Relaxed structures: R-3m CaCN2(11-20) on Fm-3m Rb2O(111)

4 cells of CaCN2(11-20) on 6 of Rb2O(111), with [4-40-1] along [10-1]; the film is strained by −3.0% and −4.1% in the plane and +4.3% along its normal. The learned potential PET-MAD placed the film on the substrate, for up to three pairs of terminations. DFT then relaxed up to 6 Å on each side of the interface, with the rest of the substrate held and the rest of the film rigid, and the same atoms of each slab alone.

The interface (40 C, 40 Ca, 80 N, 30 O and 60 Rb atoms), relaxed in r2SCAN+rVV10:
250
Lattice="-9.4834 0 0 2.3708 -12.3193 0 0 0 51.2" pbc="T T F"
Rb -4.736 -10.954 6.819
Rb 0.005 -10.954 6.819
Rb -7.107 -6.848 6.819
Rb -2.366 -6.848 6.819
Rb -4.736 -2.742 6.819
Rb 0.005 -2.742 6.819
O -7.119 -9.582 7.988
O -2.377 -9.582 7.988
O -4.748 -5.475 7.988
O -0.007 -5.475 7.988
O -7.119 -1.369 7.988
O -2.377 -1.369 7.988
Rb -4.739 -8.214 8.936
Rb 0.003 -8.214 8.936
Rb -7.11 -4.108 8.936
Rb -2.368 -4.108 8.936
Rb -9.48 -0.002 8.936
Rb -4.739 -0.002 8.936
Rb -7.112 -9.583 10.901
Rb -2.371 -9.583 10.901
Rb -4.742 -5.476 10.901
Rb 0 -5.476 10.901
Rb -7.112 -1.37 10.901
Rb -2.371 -1.37 10.901
O -4.742 -8.213 11.883
O 0 -8.213 11.883
O -7.113 -4.106 11.883
O -2.371 -4.106 11.883
O -4.742 0 11.883
O 0 0 11.883
Rb -4.742 -10.95 12.851
Rb 0 -10.95 12.851
Rb -7.113 -6.844 12.851
Rb -2.371 -6.844 12.851
Rb -4.742 -2.738 12.851
Rb 0 -2.738 12.851
Rb -4.742 -8.213 14.786
Rb 0 -8.213 14.786
Rb -7.113 -4.106 14.786
Rb -2.371 -4.106 14.786
Rb -4.742 0 14.786
Rb 0 0 14.786
O -4.742 -10.95 15.754
O 0 -10.95 15.754
O -7.113 -6.844 15.754
O -2.371 -6.844 15.754
O -4.742 -2.738 15.754
O 0 -2.738 15.754
Rb -7.113 -9.582 16.722
Rb -2.371 -9.582 16.722
Rb -4.742 -5.475 16.722
Rb 0 -5.475 16.722
Rb -7.113 -1.369 16.722
Rb -2.371 -1.369 16.722
Rb -4.742 -10.95 18.658
Rb 0 -10.95 18.658
Rb -7.113 -6.844 18.658
Rb -2.371 -6.844 18.658
Rb -4.742 -2.738 18.658
Rb 0 -2.738 18.658
O -7.113 -9.582 19.626
O -2.371 -9.582 19.626
O -4.742 -5.475 19.626
O 0 -5.475 19.626
O -7.113 -1.369 19.626
O -2.371 -1.369 19.626
Rb -7.131 -4.156 20.475
Rb -2.287 -4.044 20.532
Rb -2.361 -12.265 20.581
Rb 2.343 -12.174 20.602
Rb -4.851 -8.297 20.61
Rb 0.015 -8.264 20.679
Rb -4.625 -5.355 22.427
Rb -7.135 -1.499 22.388
Rb 0.121 -5.423 22.725
Rb -2.369 -1.209 22.682
Rb -2.751 -9.549 23.078
O -6.915 -4.069 23.163
O -2.386 -3.868 23.188
O -4.992 -0.001 23.26
Rb -4.769 -2.701 24.373
Rb -7.479 -9.453 24.559
Rb -0.059 -2.825 24.698
Rb -4.89 -11.69 24.922
O -4.552 -8.861 24.941
O 0.11 -7.186 24.892
Rb -6.648 -6.313 25.011
Rb -2.423 -6.002 24.983
O -0.634 -0.047 24.954
Rb -0.913 -11.287 25.159
N -4.681 -4.779 26.361
Ca 0.217 -6.726 27.04
Ca -4.062 -8.998 27.082
C -4.548 -5.726 27.137
N -1.011 -4.602 27.122
N -2.869 -11.179 27.196
N -7.454 -8.364 27.224
Ca -0.77 -0.147 27.157
C -3.385 -12.282 27.281
N -6.315 -1.066 27.287
N 0.503 -10.275 27.447
C 1.275 -9.325 27.376
C -0.522 -3.508 27.408
Ca -5.134 -2.968 27.64
N -0.032 -2.402 27.603
N -4.375 -6.678 27.894
N -7.833 -5.788 28.906
Ca -1.208 -10.854 29.039
N -5.331 -9.796 29.042
N -2.417 -0.626 28.953
N -6.539 -11.924 29.111
C -5.936 -10.854 29.076
N -2.531 -8.914 29.103
C -1.8 -7.942 29.115
N -1.067 -6.959 29.094
Ca -2.419 -5.006 29.08
C -7.197 -4.763 29.064
C -2.931 -1.725 29.079
Ca -6.354 -7.655 29.173
N -6.548 -3.732 29.238
N -3.466 -2.827 29.2
Ca -7.855 -1.709 29.161
N 1.594 -8.351 30.928
N -0.977 -4.33 30.919
N -2.591 -11.484 30.966
N 0.216 -10.376 30.998
Ca -3.883 -9.456 30.993
C 0.907 -9.365 30.958
Ca 0.293 -6.34 30.963
N -3.805 -5.274 31.028
C -0.373 -3.268 30.99
N -6.311 -1.208 30.984
C -5.637 -0.185 30.974
Ca -0.937 -0.122 30.971
C -4.422 -6.326 31.097
Ca -5.042 -3.244 31.067
N 0.235 -2.208 31.072
N -5.042 -7.374 31.15
N -6.627 -11.969 32.897
C -5.944 -10.952 32.897
Ca -1.205 -10.95 32.897
N -5.266 -9.934 32.899
N -2.478 -8.889 32.897
Ca -6.54 -7.87 32.897
C -1.795 -7.872 32.897
N -1.117 -6.854 32.899
N -7.812 -5.809 32.897
C -7.13 -4.793 32.897
Ca -2.391 -4.79 32.897
N -6.451 -3.774 32.899
N -3.663 -2.729 32.897
Ca -7.725 -1.711 32.897
C -2.981 -1.713 32.897
N -2.302 -0.694 32.899
N -2.599 -11.473 34.81
N 0.19 -10.429 34.809
Ca -3.873 -9.41 34.808
C 0.872 -9.412 34.808
N 1.55 -8.394 34.81
N -5.145 -7.349 34.809
C -4.463 -6.333 34.808
Ca 0.277 -6.33 34.808
N -3.784 -5.314 34.81
N -0.996 -4.269 34.809
Ca -5.058 -3.251 34.808
C -0.314 -3.253 34.808
N 0.365 -2.234 34.81
N -6.33 -1.19 34.809
C -5.648 -0.173 34.808
Ca -0.909 -0.171 34.808
N -6.627 -11.969 36.721
C -5.944 -10.952 36.72
Ca -1.205 -10.95 36.72
N -5.266 -9.934 36.722
N -2.478 -8.889 36.721
Ca -6.54 -7.87 36.72
C -1.795 -7.872 36.72
N -1.117 -6.854 36.722
N -7.812 -5.809 36.721
C -7.13 -4.793 36.72
Ca -2.391 -4.79 36.72
N -6.451 -3.774 36.722
N -3.663 -2.729 36.721
Ca -7.725 -1.711 36.72
C -2.981 -1.713 36.72
N -2.302 -0.694 36.722
N -2.599 -11.473 38.634
N 0.19 -10.429 38.632
Ca -3.873 -9.41 38.632
C 0.872 -9.412 38.632
N 1.55 -8.394 38.634
N -5.145 -7.349 38.632
C -4.463 -6.333 38.632
Ca 0.277 -6.33 38.632
N -3.784 -5.314 38.634
N -0.996 -4.269 38.632
Ca -5.058 -3.251 38.632
C -0.314 -3.253 38.632
N 0.365 -2.234 38.634
N -6.33 -1.19 38.632
C -5.648 -0.173 38.632
Ca -0.909 -0.171 38.632
N -6.593 -11.969 40.543
Ca -1.204 -10.942 40.517
N -2.444 -8.889 40.543
Ca -6.538 -7.862 40.517
N -7.778 -5.809 40.543
Ca -2.389 -4.783 40.517
N -3.629 -2.729 40.543
Ca -7.723 -1.703 40.517
C -5.936 -10.938 40.568
N -5.278 -9.907 40.588
C -1.787 -7.858 40.568
N -1.129 -6.827 40.588
C -7.121 -4.778 40.568
N -6.464 -3.747 40.588
C -2.972 -1.698 40.568
N -2.315 -0.667 40.588
N -2.641 -11.417 42.438
N 0.24 -10.416 42.392
C 0.871 -9.375 42.407
N 1.508 -8.337 42.438
N -5.094 -7.336 42.392
C -4.463 -6.295 42.407
N -3.826 -5.258 42.438
N -0.945 -4.257 42.392
C -0.314 -3.216 42.407
N 0.323 -2.178 42.438
N -6.28 -1.177 42.392
C -5.649 -0.136 42.407
Ca -3.842 -9.358 42.535
Ca 0.307 -6.278 42.535
Ca -5.027 -3.198 42.535
Ca -0.878 -0.118 42.535
Ca -1.188 -10.897 44.191
Ca -6.522 -7.817 44.191
Ca -2.373 -4.737 44.191
Ca -7.707 -1.657 44.191
N -6.386 -11.973 44.303
N -2.236 -8.893 44.303
N -7.571 -5.813 44.303
N -3.422 -2.733 44.303
C -5.874 -10.863 44.376
N -5.358 -9.753 44.416
C -1.725 -7.783 44.376
N -1.209 -6.673 44.416
C -7.06 -4.704 44.376
N -6.543 -3.593 44.416
C -2.911 -1.624 44.376
N -2.394 -0.514 44.416

The strained slab of R-3m CaCN2(11-20) alone (40 C, 40 Ca and 80 N atoms), relaxed in r2SCAN+rVV10:
160
Lattice="-9.4834 0 0 2.3708 -12.3193 0 0 0 30.72" pbc="T T F"
N -2.628 -11.066 6.716
N 1.521 -7.985 6.715
N -3.814 -4.906 6.716
N 0.335 -1.826 6.716
C -3.14 -12.168 6.869
C 1.009 -9.088 6.869
C -4.326 -6.009 6.869
C -0.177 -2.929 6.869
Ca 1.536 -12.222 6.984
N 0.516 -10.198 7.038
Ca -3.799 -9.142 6.984
N -4.819 -7.118 7.037
Ca 0.35 -6.062 6.984
N -0.67 -4.038 7.037
Ca -4.984 -2.982 6.984
N -6.005 -0.958 7.037
Ca -1.164 -10.767 8.658
N -5.288 -9.755 8.657
Ca -6.498 -7.687 8.657
N -1.139 -6.675 8.658
Ca -2.349 -4.607 8.657
N -6.473 -3.595 8.657
Ca -7.684 -1.528 8.657
N -2.324 -0.515 8.658
N -6.57 -11.825 8.848
C -5.929 -10.791 8.754
N -2.421 -8.745 8.848
C -1.78 -7.711 8.754
N -7.756 -5.665 8.848
C -7.115 -4.631 8.754
N -3.607 -2.585 8.848
C -2.966 -1.551 8.754
N -2.627 -11.374 10.554
C 0.867 -9.328 10.618
N 1.522 -8.295 10.554
C -4.468 -6.248 10.618
N -3.813 -5.215 10.554
C -0.319 -3.168 10.618
N 0.336 -2.135 10.554
C -5.653 -0.088 10.618
N 0.21 -10.359 10.683
Ca -3.906 -9.34 10.651
N -5.125 -7.279 10.683
Ca 0.243 -6.261 10.651
N -0.976 -4.199 10.683
Ca -5.091 -3.181 10.651
N -6.311 -1.12 10.683
Ca -0.942 -0.101 10.651
N -6.666 -11.922 12.532
C -5.984 -10.906 12.531
Ca -1.245 -10.904 12.531
N -5.306 -9.887 12.533
N -2.517 -8.843 12.532
Ca -6.579 -7.824 12.531
C -1.835 -7.826 12.531
N -1.157 -6.807 12.533
N -7.852 -5.763 12.532
C -7.17 -4.746 12.531
Ca -2.43 -4.744 12.531
N -6.491 -3.727 12.533
N -3.703 -2.683 12.532
Ca -7.765 -1.664 12.531
C -3.021 -1.666 12.531
N -2.342 -0.647 12.533
N -2.638 -11.427 14.445
N 0.15 -10.383 14.443
Ca -3.912 -9.364 14.443
C 0.832 -9.366 14.443
N 1.511 -8.347 14.445
N -5.184 -7.303 14.443
C -4.502 -6.286 14.443
Ca 0.237 -6.284 14.443
N -3.824 -5.267 14.445
N -1.035 -4.223 14.443
Ca -5.098 -3.204 14.443
C -0.353 -3.206 14.443
N 0.325 -2.187 14.445
N -6.37 -1.143 14.443
C -5.688 -0.126 14.443
Ca -0.949 -0.124 14.443
N -6.666 -11.922 16.355
C -5.984 -10.906 16.355
Ca -1.245 -10.904 16.355
N -5.306 -9.887 16.356
N -2.517 -8.843 16.355
Ca -6.579 -7.824 16.355
C -1.835 -7.826 16.355
N -1.157 -6.807 16.356
N -7.852 -5.763 16.355
C -7.17 -4.746 16.355
Ca -2.43 -4.744 16.355
N -6.491 -3.727 16.356
N -3.703 -2.683 16.355
Ca -7.765 -1.664 16.355
C -3.021 -1.666 16.355
N -2.342 -0.647 16.356
N -2.638 -11.427 18.268
N 0.15 -10.383 18.267
Ca -3.912 -9.364 18.266
C 0.832 -9.366 18.266
N 1.511 -8.347 18.268
N -5.184 -7.303 18.267
C -4.502 -6.286 18.266
Ca 0.237 -6.284 18.266
N -3.824 -5.267 18.268
N -1.035 -4.223 18.267
Ca -5.098 -3.204 18.266
C -0.353 -3.206 18.266
N 0.325 -2.187 18.268
N -6.37 -1.143 18.267
C -5.688 -0.126 18.266
Ca -0.949 -0.124 18.266
N -6.632 -11.922 20.177
C -5.975 -10.891 20.202
Ca -1.243 -10.896 20.151
N -5.318 -9.86 20.223
N -2.483 -8.842 20.177
Ca -6.578 -7.816 20.151
C -1.826 -7.811 20.202
N -1.169 -6.78 20.223
N -7.818 -5.762 20.177
C -7.16 -4.731 20.202
Ca -2.429 -4.736 20.151
N -6.503 -3.7 20.223
N -3.669 -2.682 20.177
Ca -7.763 -1.656 20.151
C -3.011 -1.652 20.202
N -2.354 -0.621 20.223
N 0.201 -10.37 22.026
C 0.832 -9.329 22.042
N -5.134 -7.29 22.026
C -4.503 -6.249 22.042
N -0.985 -4.21 22.026
C -0.354 -3.169 22.042
N -6.319 -1.13 22.026
C -5.688 -0.089 22.042
N -2.68 -11.371 22.072
N 1.469 -8.291 22.072
N -3.866 -5.211 22.072
N 0.283 -2.131 22.072
Ca -3.881 -9.311 22.169
Ca 0.268 -6.232 22.169
Ca -5.067 -3.152 22.169
Ca -0.918 -0.072 22.169
Ca -1.227 -10.85 23.825
Ca -6.562 -7.77 23.825
Ca -2.413 -4.691 23.825
Ca -7.747 -1.611 23.825
N -6.425 -11.926 23.937
N -2.276 -8.846 23.937
N -7.611 -5.767 23.937
N -3.462 -2.687 23.937
C -5.914 -10.817 24.01
C -1.765 -7.737 24.01
C -7.099 -4.657 24.01
C -2.95 -1.577 24.01
N -5.397 -9.707 24.05
N -1.248 -6.627 24.05
N -6.583 -3.547 24.05
N -2.434 -0.467 24.05
